Relaxed crystal structures

Er6IrI10 (P-1), relaxed in r2SCAN+rVV10:
{"group": "P-1", "cell": {"a": 7.565, "b": 9.458, "c": 9.545, "alpha": 107.67, "beta": 97.12, "gamma": 105.05}, "sites": [["Er", "2i", 0.0293, 0.7188, 0.917], ["Er", "2i", 0.1136, 0.0402, 0.7555], ["Er", "2i", 0.3544, 0.1272, 0.1677], ["Ir", "1a", 0, 0, 0], ["I", "2i", 0.0876, 0.3742, 0.8171], ["I", "2i", 0.2116, 0.7337, 0.6453], ["I", "2i", 0.2685, 0.0917, 0.4682], ["I", "2i", 0.3591, 0.4595, 0.2767], ["I", "2i", 0.451, 0.8108, 0.0931]]}

Ca6PtI10 (P-1), relaxed in r2SCAN+rVV10:
{"group": "P-1", "cell": {"a": 7.664, "b": 9.761, "c": 9.779, "alpha": 108.22, "beta": 97.17, "gamma": 105.45}, "sites": [["Ca", "2i", 0.0263, 0.6813, 0.9016], ["Ca", "2i", 0.1273, 0.0426, 0.7342], ["Ca", "2i", 0.3945, 0.1465, 0.1881], ["Pt", "1a", 0, 0, 0], ["I", "2i", 0.0911, 0.3633, 0.8201], ["I", "2i", 0.1886, 0.7294, 0.6397], ["I", "2i", 0.2702, 0.0894, 0.4591], ["I", "2i", 0.3662, 0.4602, 0.276], ["I", "2i", 0.4506, 0.8203, 0.0906]]}

W6TeI10 (R32), relaxed in r2SCAN+rVV10:
{"group": "R32", "cell": {"a": 10.867, "c": 34.736}, "sites": [["W", "18f", 0.1431, 0.1366, 0.2824], ["W", "18f", 0.8567, 0.8629, 0.2188], ["Te", "6c", 0, 0, 0.3482], ["I", "6c", 0, 0, 0.1503], ["I", "18f", 0.6922, 0.707, 0.281], ["I", "18f", 0.307, 0.2942, 0.2195], ["I", "9d", 0.7065, 0, 0], ["I", "9e", 0.2965, 0, 0.5]]}

La6RuI10 (P-1), relaxed in r2SCAN+rVV10:
{"group": "P-1", "cell": {"a": 7.94, "b": 10.151, "c": 10.11, "alpha": 109.13, "beta": 97.07, "gamma": 106.61}, "sites": [["La", "2i", 0.0188, 0.6917, 0.8988], ["La", "2i", 0.1239, 0.0375, 0.747], ["La", "2i", 0.3368, 0.1204, 0.1579], ["Ru", "1a", 0, 0, 0], ["I", "2i", 0.0937, 0.3674, 0.8188], ["I", "2i", 0.2095, 0.7291, 0.6384], ["I", "2i", 0.2722, 0.0887, 0.4613], ["I", "2i", 0.3821, 0.467, 0.2796], ["I", "2i", 0.4437, 0.8103, 0.0909]]}

Ac6PdI10 (P-1), relaxed in r2SCAN+rVV10:
{"group": "P-1", "cell": {"a": 8.398, "b": 10.456, "c": 10.304, "alpha": 111.23, "beta": 97.55, "gamma": 107.07}, "sites": [["Ac", "2i", 0.0149, 0.6925, 0.895], ["Ac", "2i", 0.1189, 0.0343, 0.7497], ["Ac", "2i", 0.3681, 0.147, 0.1889], ["Pd", "1a", 0, 0, 0], ["I", "2i", 0.0943, 0.37, 0.821], ["I", "2i", 0.1958, 0.7165, 0.6251], ["I", "2i", 0.2776, 0.0675, 0.4654], ["I", "2i", 0.3975, 0.4904, 0.2786], ["I", "2i", 0.4447, 0.8192, 0.0849]]}

La6TeI10 (P-1), relaxed in r2SCAN+rVV10:
{"group": "P-1", "cell": {"a": 7.795, "b": 10.051, "c": 10.049, "alpha": 107.91, "beta": 97.29, "gamma": 105.23}, "sites": [["La", "2i", 0.0274, 0.691, 0.9068], ["La", "2i", 0.1227, 0.0376, 0.7365], ["La", "2i", 0.3916, 0.1354, 0.175], ["Te", "1a", 0, 0, 0], ["I", "2i", 0.0906, 0.3657, 0.8102], ["I", "2i", 0.1827, 0.7172, 0.6251], ["I", "2i", 0.2854, 0.0935, 0.4633], ["I", "2i", 0.3778, 0.4634, 0.2775], ["I", "2i", 0.4488, 0.8037, 0.0977]]}

Ac6NiI10 (P-1), relaxed in r2SCAN+rVV10:
{"group": "P-1", "cell": {"a": 8.364, "b": 10.378, "c": 10.266, "alpha": 110.52, "beta": 97.51, "gamma": 107.03}, "sites": [["Ac", "2i", 0.0171, 0.6993, 0.9002], ["Ac", "2i", 0.1168, 0.0351, 0.7538], ["Ac", "2i", 0.3613, 0.142, 0.1827], ["Ni", "1a", 0, 0, 0], ["I", "2i", 0.0912, 0.3701, 0.8177], ["I", "2i", 0.1996, 0.7197, 0.6294], ["I", "2i", 0.2769, 0.0736, 0.4674], ["I", "2i", 0.3924, 0.4871, 0.2784], ["I", "2i", 0.4455, 0.817, 0.0871]]}

La6PtI10 (P-1), relaxed in r2SCAN+rVV10:
{"group": "P-1", "cell": {"a": 8.466, "b": 8.067, "c": 10.206, "alpha": 97.66, "beta": 88.98, "gamma": 79.66}, "sites": [["La", "2i", 0.2556, 0.1009, 0.1403], ["La", "2i", 0.122, 0.1152, 0.7465], ["La", "2i", 0.7968, 0.3391, 0.102], ["Pt", "1a", 0, 0, 0], ["I", "2i", 0.4693, 0.2556, 0.9166], ["I", "2i", 0.7976, 0.0644, 0.5994], ["I", "2i", 0.132, 0.5126, 0.1708], ["I", "2i", 0.5696, 0.1946, 0.3014], ["I", "2i", 0.2374, 0.4139, 0.6028]]}

Er6PtI10 (P-1), no spin, relaxed in r2SCAN+rVV10:
{"group": "P-1", "cell": {"a": 7.585, "b": 7.643, "c": 10.907, "alpha": 81.74, "beta": 88.15, "gamma": 80.99}, "sites": [["Er", "2i", 0.2674, 0.0716, 0.1291], ["Er", "2i", 0.1212, 0.1534, 0.7708], ["Er", "2i", 0.8082, 0.3042, 0.0449], ["Pt", "1a", 0, 0, 0], ["I", "2i", 0.4495, 0.2935, 0.9065], ["I", "2i", 0.8144, 0.1075, 0.623], ["I", "2i", 0.0897, 0.4498, 0.1913], ["I", "2i", 0.5998, 0.1737, 0.273], ["I", "2i", 0.2733, 0.3585, 0.5596]]}
